Relaxed structures from a DFT study of amorphous Al3V; melt-quenched

They can include metastable forms, forms that only their symmetry keeps from distorting, and reference structures, such as a clean host or a free molecule. Many lattices were held, and may come from another functional. Learned potentials proposed many of the starting structures, and made any amorphous part.

A cell of the glass (105 Al and 35 V atoms), relaxed in PBEsol with its volume free:
140
Lattice="12.9534 0 0 0 12.9534 0 0 0 12.9534" pbc="T T T"
Al 9.021 7.702 0.111
Al 10.524 3.947 0.204
Al 4.249 7.688 0.23
V 12.815 7.661 0.43
Al 6.884 11.948 0.531
Al 4.372 2.665 0.559
Al 7.771 5.081 0.933
Al 12.844 2.421 0.979
Al 2.854 11.849 1.014
Al 0.259 12.591 0.983
V 12.742 4.995 1.115
Al 7.938 1.422 1.157
Al 2.151 3.845 1.153
V 4.97 10.038 1.329
Al 10.576 0.964 1.36
V 4.921 5.118 1.411
Al 2.099 6.457 1.387
Al 6.453 7.586 1.364
Al 2.304 9.185 1.439
Al 10.611 9.376 1.501
Al 10.689 6.398 1.63
V 7.632 9.78 1.626
Al 4.987 0.466 1.676
V 2.142 1.093 2.149
Al 8.971 12.034 2.157
V 6.297 3.262 2.334
Al 8.962 3.279 2.591
V 8.642 7.742 2.699
Al 0.109 9.178 2.983
Al 11.497 11.551 3.025
Al 3.752 2.781 3.097
Al 11.422 3.917 3.133
Al 4.513 7.072 3.137
Al 12.597 1.096 3.212
Al 6.94 5.939 3.28
Al 12.949 6.241 3.27
V 0.981 3.343 3.398
Al 6.22 11.414 3.364
Al 1.492 11.711 3.43
V 2.678 5.122 3.527
Al 3.823 9.929 3.572
Al 7.223 1.115 3.72
V 6.524 8.757 3.744
Al 8.983 10.095 3.872
Al 9.466 5.602 3.984
Al 2.166 7.626 4.024
Al 10.803 7.993 4.079
Al 4.064 0.331 4.157
V 5.127 4.502 4.193
Al 10.109 1.722 4.49
Al 1.682 1.304 4.851
Al 7.539 3.951 4.921
Al 8.947 12.362 5.287
V 5.584 2.294 5.438
V 0.004 7.777 5.377
Al 12.078 10.154 5.384
Al 8.418 8.136 5.476
V 1.876 9.663 5.457
Al 11.909 12.795 5.471
Al 3.2 3.352 5.614
Al 0.983 5.207 5.575
Al 3.751 5.972 5.645
Al 12.265 2.857 5.714
Al 4.441 8.549 5.687
V 6.149 12.824 5.696
Al 11.353 5.706 5.829
Al 6.288 6.652 5.803
Al 6.943 10.355 5.917
Al 3.995 11.304 5.935
Al 1.42 12.025 6.114
Al 8.1 1.816 6.351
Al 8.783 5.859 6.709
V 2.104 7.511 6.703
V 3.549 0.925 6.795
V 10.703 8.186 6.758
V 10.446 1.013 7.119
Al 5.621 4.376 7.06
Al 1.383 2.498 7.412
Al 10.344 3.708 7.509
Al 10.698 11.011 7.529
V 0.615 9.776 7.604
Al 5.972 1.294 7.77
Al 2.444 5.054 7.782
Al 12.789 7.082 7.826
V 4.455 6.822 7.937
Al 3.362 9.409 7.903
V 5.594 11.617 7.942
Al 8.245 12.161 7.918
Al 5.922 8.973 7.973
V 8.714 9.131 8.066
Al 12.923 12.879 8.135
V 3.821 2.827 8.319
Al 2.527 11.87 8.378
Al 7.102 6.858 8.807
Al 10.311 6.303 8.899
Al 8.148 4.451 8.977
Al 8.954 1.944 9.069
Al 12.167 2.304 9.064
Al 11.137 8.86 9.1
Al 2.134 7.107 9.315
Al 4.236 0.392 9.418
Al 12.667 5.119 9.529
Al 10.604 12.903 9.514
V 1.952 1.456 9.696
Al 5.098 4.983 9.743
Al 7.15 10.237 9.838
Al 6.401 2.618 9.872
Al 1.924 9.785 10.03
V 4.559 10.683 10.009
Al 12.406 10.873 10.011
Al 2.037 3.951 10.128
V 9.649 10.662 10.084
Al 6.597 12.751 10.138
Al 4.5 8.063 10.313
V 10.479 4.035 10.386
Al 8.938 8.187 10.505
Al 12.838 7.745 10.655
Al 12.93 0.49 11.013
Al 4.089 2.461 10.982
Al 2.322 12.17 11.086
V 12.713 3.321 11.446
Al 8.611 5.516 11.376
Al 8.719 0.023 11.599
Al 10.762 1.701 11.659
Al 8.399 2.868 11.73
V 11.238 6.056 11.785
Al 6.219 6.512 11.795
V 11.1 9.212 11.793
Al 0.946 5.581 11.935
Al 2.076 7.928 11.944
V 6.081 3.967 12.108
Al 3.683 5.167 12.07
Al 6.099 9.48 12.104
V 3.467 10.053 12.147
Al 4.758 12.271 12.097
V 6.322 1.351 12.264
Al 11.139 11.767 12.349
Al 1.961 1.617 12.418
Al 8.803 10.339 12.404
Al 0.56 10.198 12.505

A cell of the glass (105 Al and 35 V atoms, net moment 0.3 μB), relaxed in PBEsol with its volume free:
140
Lattice="12.9349 0 0 0 12.9349 0 0 0 12.9349" pbc="T T T"
Al 12.445 11.467 0.105
Al 4.496 2.701 0.22
V 7.245 11.404 0.193
Al 9.599 7.219 0.283
Al 5.265 7.789 0.309
Al 2.165 11.193 0.251
V 0.92 8.844 0.462
Al 4.718 10.841 0.508
Al 2.82 6.706 0.56
Al 9.309 2.401 0.759
V 1.785 2.598 0.765
Al 6.652 1.064 1.245
Al 11.281 9.495 1.261
Al 12.182 2.122 1.415
Al 12.117 7.027 1.419
Al 8.505 9.622 1.554
Al 1.157 0.267 1.655
Al 3.802 0.733 1.712
Al 0.805 4.908 1.677
V 3.144 9.071 1.672
Al 9.143 12.718 1.685
V 11.103 4.508 1.827
Al 8.544 4.754 1.776
Al 3.403 4.412 1.901
Al 5.943 5.05 1.938
Al 7.439 7.326 2.006
Al 5.705 9.338 2.554
Al 0.727 10.488 2.606
Al 11.718 12.675 2.709
Al 1.489 7.532 2.826
V 4.068 6.774 2.859
Al 3.265 11.418 2.885
Al 5.349 2.564 3.026
Al 10.033 7.356 3.073
Al 2.136 2.353 3.265
Al 7.429 11.514 3.306
Al 10.442 2.311 3.366
Al 10.044 10.425 3.436
Al 7.834 1.618 3.578
V 12.665 3.687 3.67
V 12.531 6.026 3.886
Al 5.209 0.06 4.11
Al 10.018 4.772 4.148
Al 12.228 8.704 4.085
V 7.955 8.872 4.065
Al 7.386 4.316 4.187
Al 3.487 8.972 4.212
V 9.734 0.004 4.297
V 4.749 4.726 4.27
Al 2.096 5.129 4.254
Al 6.078 7.126 4.357
Al 1.204 12.771 4.48
V 11.866 11.359 4.957
Al 3.866 2.265 5.345
Al 5.872 10.099 5.319
Al 11.805 1.153 5.448
Al 8.42 6.664 5.373
V 10.01 8.621 5.365
Al 1.277 10.224 5.44
Al 1.163 2.717 5.618
Al 3.512 11.63 5.612
Al 7.503 0.01 5.665
Al 3.847 6.74 5.701
Al 8.989 10.869 5.726
V 9.189 2.193 5.765
Al 1.281 7.529 5.751
Al 6.457 2.584 5.921
V 11.521 3.737 5.941
Al 11.242 6.481 6.026
Al 6.132 5.223 6.439
V 0.559 5.126 6.509
V 3.443 9.167 6.738
Al 9.142 4.618 6.799
Al 7.728 8.789 6.784
Al 11.926 9.464 6.757
Al 3.091 4.48 6.89
Al 10.036 12.869 7.056
Al 5.227 0.072 7.203
Al 0.138 12.081 7.242
Al 2.321 1.114 7.474
Al 0.025 2.784 7.919
Al 5.352 7.65 7.86
V 7.661 11.558 7.924
Al 7.783 1.212 7.996
Al 5.572 10.202 7.996
V 10.193 2.488 8.066
Al 4.79 2.612 8.079
V 11.564 4.956 8.067
V 2.65 6.981 8.101
Al 0.002 7.087 8.083
Al 9.804 7.286 8.08
Al 1.332 9.39 8.12
Al 9.722 10.097 8.228
Al 3.085 11.468 8.234
V 7.291 3.63 8.254
V 7.399 6.207 8.456
Al 4.905 5.285 8.871
Al 11.838 0.728 9.2
Al 9.399 4.706 9.379
Al 1.114 5.078 9.387
V 7.54 8.638 9.357
Al 3.597 9.015 9.447
Al 12.02 9.182 9.367
Al 5.923 12.284 9.627
Al 9.339 0.019 9.744
V 3.821 0.736 9.652
Al 1.321 12.687 9.87
Al 1.757 2.464 9.96
Al 11.57 3.321 10.177
V 1.206 7.822 10.241
Al 6.366 1.944 10.256
Al 11.576 6.225 10.319
Al 4.123 3.302 10.629
Al 6.842 4.663 10.576
Al 7.987 10.946 10.591
Al 11.418 11.421 10.582
Al 8.877 2.466 10.688
Al 3.292 6.406 10.734
Al 8.565 6.761 10.75
V 5.968 7.206 10.67
Al 9.775 9.068 10.824
V 3.508 11.517 10.843
Al 5.585 9.882 11.044
Al 1.007 10.308 10.953
Al 0.131 1.467 11.883
Al 11.982 8.372 11.863
Al 5.368 0.179 12.026
Al 3.118 9.006 11.985
Al 2.73 0.815 12.059
V 7.574 8.759 12.137
V 8.125 0.448 12.189
Al 9.551 4.648 12.243
Al 0.653 6.339 12.173
Al 10.688 0.547 12.318
V 2.314 4.341 12.288
V 4.883 5.167 12.398
Al 12.424 4.034 12.498
V 9.605 11.078 12.626
V 6.998 3.449 12.81
V 7.19 5.971 12.782

A cell of the glass (105 Al and 35 V atoms), relaxed in PBEsol with its volume free:
140
Lattice="12.9581 0 0 0 12.9581 0 0 0 12.9581" pbc="T T T"
V 7.128 5.068 0.131
Al 2.037 8.964 0.179
Al 4.434 1.616 0.268
V 0.055 10.757 0.291
Al 1.501 3.947 0.419
Al 9.882 8.642 0.444
Al 8.834 11.237 0.646
Al 2.077 12.595 0.608
Al 3.129 6.469 0.748
Al 11.104 12.756 0.677
Al 4.138 10.893 0.776
V 8.77 1.151 0.932
Al 0.112 1.706 0.911
V 0.342 6.135 0.883
V 6.715 2.612 1.001
V 4.558 4.221 0.994
Al 6.555 9.653 1.092
Al 6.453 12.544 1.088
Al 9.123 3.843 1.339
Al 5.691 6.807 1.333
Al 12.435 8.454 1.269
V 10.758 6.068 1.354
Al 8.317 6.818 2.029
V 11.114 10.524 1.988
Al 2.635 2.236 2.099
V 4.126 8.653 2.079
Al 11.54 3.735 2.365
V 2.089 10.463 2.365
Al 0.173 12.261 2.508
Al 4.161 0.054 2.66
Al 6.745 4.629 2.673
Al 1.756 5.025 2.683
Al 1.791 7.806 2.686
V 11.407 1.209 2.943
V 10.501 7.881 3.029
Al 8.789 9.87 3.016
Al 7 1.191 3.06
Al 9.211 12.599 3.072
Al 4.869 2.788 3.273
Al 12.48 6.294 3.315
Al 4.322 5.768 3.399
V 9.316 2.302 3.497
Al 6.502 8.512 3.493
Al 0.687 2.481 3.75
Al 4.364 10.516 3.827
Al 12.754 9.171 3.904
Al 6.746 11.551 3.893
Al 9.746 5.261 3.981
Al 2.239 12.157 4.228
Al 11.321 11.479 4.304
V 8.848 7.786 4.537
V 2.772 3.959 4.636
V 2.932 1.589 4.94
Al 7.257 3.221 4.874
Al 6.866 6.128 4.942
V 2.246 9.339 4.93
Al 4.439 8.028 4.973
Al 11.335 2.961 5.074
Al 2.056 6.631 5.109
Al 5.187 0.491 5.2
V 7.776 0.55 5.339
Al 12.849 0.524 5.279
Al 10.286 0.614 5.317
Al 0.288 4.677 5.383
V 8.938 11.232 5.451
V 11.505 6.855 5.58
Al 10.641 9.269 5.725
Al 4.879 3.349 5.898
Al 0.547 11.053 5.861
Al 7.465 9.079 6.284
Al 9.138 2.6 6.538
Al 4.458 5.887 6.462
V 0.352 8.721 6.563
Al 4.371 10.239 6.598
Al 6.674 11.699 6.718
Al 1.117 2.236 6.76
Al 9.029 6.536 6.774
Al 2.775 12.617 6.784
V 11.246 11.636 6.904
V 2.528 4.365 7.122
Al 10.969 4.753 7.248
V 2.935 7.905 7.22
Al 6.583 1.616 7.3
Al 6.775 4.791 7.343
Al 0.669 6.374 7.34
Al 9.141 0.073 7.54
V 11.446 1.725 7.628
Al 3.83 1.86 7.671
Al 11.3 7.833 7.922
Al 5.521 8.046 7.892
Al 2.07 10.325 7.895
Al 0.29 12.76 8.034
Al 9.349 10.35 8.138
Al 0.128 3.939 8.426
Al 8.855 4.113 8.754
Al 4.707 12.438 8.795
Al 8.067 8.06 8.94
Al 12.35 10.151 8.927
Al 6.613 10.384 8.961
Al 4.657 4.65 9.213
V 2.1 5.561 9.328
Al 1.283 8.231 9.272
Al 2.278 2.973 9.468
Al 9.869 6.259 9.548
Al 11.025 12.424 9.511
Al 7.357 12.905 9.49
Al 9.7 1.781 9.609
Al 6.79 2.723 9.565
Al 2.142 0.289 9.712
Al 12.52 6.211 9.746
Al 3.859 7.33 9.858
Al 4.001 9.994 9.889
Al 12.661 1.881 10.075
V 11.089 3.994 10.186
Al 7.103 5.724 10.288
Al 4.403 1.808 10.435
Al 10.551 8.602 10.365
V 6.052 8.52 10.557
Al 1.536 10.711 10.816
V 0.627 4.274 11.012
Al 8.417 9.869 11.156
Al 3.231 4.336 11.521
V 12.833 8.942 11.546
Al 3.777 12.424 11.521
Al 9.205 12.77 11.506
Al 1.574 6.742 11.56
V 5.792 3.601 11.737
Al 6.018 10.987 11.653
Al 0.029 12.845 11.679
Al 6.742 0.99 11.845
Al 8.41 3.091 11.784
V 5.088 6.154 11.848
V 11.048 10.667 11.823
V 2.115 1.842 11.947
Al 9.406 5.516 12.032
Al 11.618 6.784 12.055
Al 10.776 1.974 12.15
Al 7.456 7.549 12.384
V 4.641 8.525 12.431
Al 11.73 4.289 12.765
